Relaxed surfaces of RhCu3H (C2/m)

Miller indices refer to the conventional cell with roughly a = 9.1 Å, b = 5.3 Å, c = 9.1 Å, beta = 109.5°. A slab's termination, or an adsorbate's site, needn't be the most stable one. Unless it was free, the lattice is the bulk crystal's, which may come from another functional.

A (001) slab (12 Cu, 4 H and 4 Rh atoms), relaxed in RPBE with the first 12 atoms held:
20
Lattice="5.3575 0 0 -2.6245 4.6707 0 0 0 21.9593" pbc="T T F"
H 1.657 0.58 6.053
H 3.04 2.942 6.053
Cu 0.166 1.458 6.994
Rh 2.759 1.521 7.041
Cu 1.543 3.812 6.994
Rh -1.145 3.805 7.12
H -1.229 2.209 8.125
H 0.206 4.66 8.125
Cu 1.486 0.691 9.318
Rh 4.218 0.667 9.29
Cu 0.253 2.987 9.33
Cu 2.859 3.037 9.318
Cu -1.098 2.209 11.405
Cu 1.58 2.211 11.4
Cu -2.399 4.538 11.402
Cu 0.269 4.546 11.405
Cu 0.247 1.417 13.471
Cu 2.929 1.421 13.47
Rh -1.058 3.754 13.481
Cu 1.619 3.762 13.471

A (001) slab (12 Cu, 4 H and 4 Rh atoms), relaxed in RPBE with the first 8 atoms held:
20
Lattice="5.3575 0 0 -2.6245 4.6707 0 0 0 21.9593" pbc="T T F"
Cu 0.249 1.416 5.975
Cu 2.933 1.419 5.978
Rh -1.056 3.753 5.969
Cu 1.62 3.76 5.975
Cu -1.092 2.207 8.045
Cu 1.586 2.207 8.045
Cu -2.405 4.542 8.045
Cu 0.274 4.542 8.045
Cu 1.488 0.693 10.117
Cu 0.271 2.977 10.117
Cu 2.858 3.034 10.117
Rh 4.216 0.668 10.17
H -1.22 2.217 11.389
H 0.202 4.648 11.389
Rh -1.16 3.814 12.333
Rh 2.746 1.528 12.412
Cu 0.159 1.464 12.46
Cu 1.534 3.815 12.46
H 1.641 0.592 13.403
H 3.02 2.95 13.403

A (001) slab with C added as an adsorbate (1 C, 12 Cu, 4 H and 4 Rh atoms), relaxed in RPBE with the first 12 atoms held:
21
Lattice="5.3575 0 0 -2.6245 4.6707 0 0 0 21.9593" pbc="T T F"
H 1.657 0.58 6.053
H 3.04 2.942 6.053
Cu 0.166 1.458 6.994
Rh 2.759 1.521 7.041
Cu 1.543 3.812 6.994
Rh -1.145 3.805 7.12
H -1.229 2.209 8.125
H 0.206 4.66 8.125
Cu 1.486 0.691 9.318
Rh 4.218 0.667 9.29
Cu 0.253 2.987 9.33
Cu 2.859 3.037 9.318
Cu -1.096 2.178 11.398
Cu 1.565 2.219 11.449
Cu -2.397 4.538 11.374
Cu 0.297 4.559 11.398
Cu 2.992 1.384 13.454
Rh -0.976 3.706 13.495
Cu 0.293 1.435 13.601
Cu 1.625 3.712 13.601
C -2.198 4.421 14.548

A (001) slab with C added as an adsorbate (1 C, 12 Cu, 4 H and 4 Rh atoms), relaxed in RPBE with the first 12 atoms held:
21
Lattice="5.3575 0 0 -2.6245 4.6707 0 0 0 21.9593" pbc="T T F"
H 1.657 0.58 6.053
H 3.04 2.942 6.053
Cu 0.166 1.458 6.994
Rh 2.759 1.521 7.041
Cu 1.543 3.812 6.994
Rh -1.145 3.805 7.12
H -1.229 2.209 8.125
H 0.206 4.66 8.125
Cu 1.486 0.691 9.318
Rh 4.218 0.667 9.29
Cu 0.253 2.987 9.33
Cu 2.859 3.037 9.318
Cu -1.1 2.181 11.427
Cu 1.576 2.219 11.412
Cu -2.409 4.564 11.392
Cu 0.271 4.574 11.391
Cu 1.616 3.825 13.437
Rh -1.065 3.895 13.534
Cu 0.221 1.577 13.621
Cu 2.969 1.574 13.619
C 1.6 0.613 14.621

A (001) slab with C added as an adsorbate (1 C, 12 Cu, 4 H and 4 Rh atoms), relaxed in RPBE with the first 8 atoms held:
21
Lattice="5.3575 0 0 -2.6245 4.6707 0 0 0 21.9593" pbc="T T F"
Cu 0.249 1.416 5.975
Cu 2.933 1.419 5.978
Rh -1.056 3.753 5.969
Cu 1.62 3.76 5.975
Cu -1.092 2.207 8.045
Cu 1.586 2.207 8.045
Cu -2.405 4.542 8.045
Cu 0.274 4.542 8.045
Cu 1.497 0.694 10.138
Cu 0.273 2.998 10.12
Cu 2.865 3.041 10.122
Rh 4.221 0.683 10.198
H -1.131 2.175 11.182
H 2.861 0.006 11.379
Rh -1.135 3.803 12.436
Cu 1.58 3.773 12.408
Cu 0.162 1.46 12.531
Rh 2.815 1.501 12.517
H 3.261 2.812 13.584
C 1.611 0.595 13.682
H 1.415 0.629 14.764
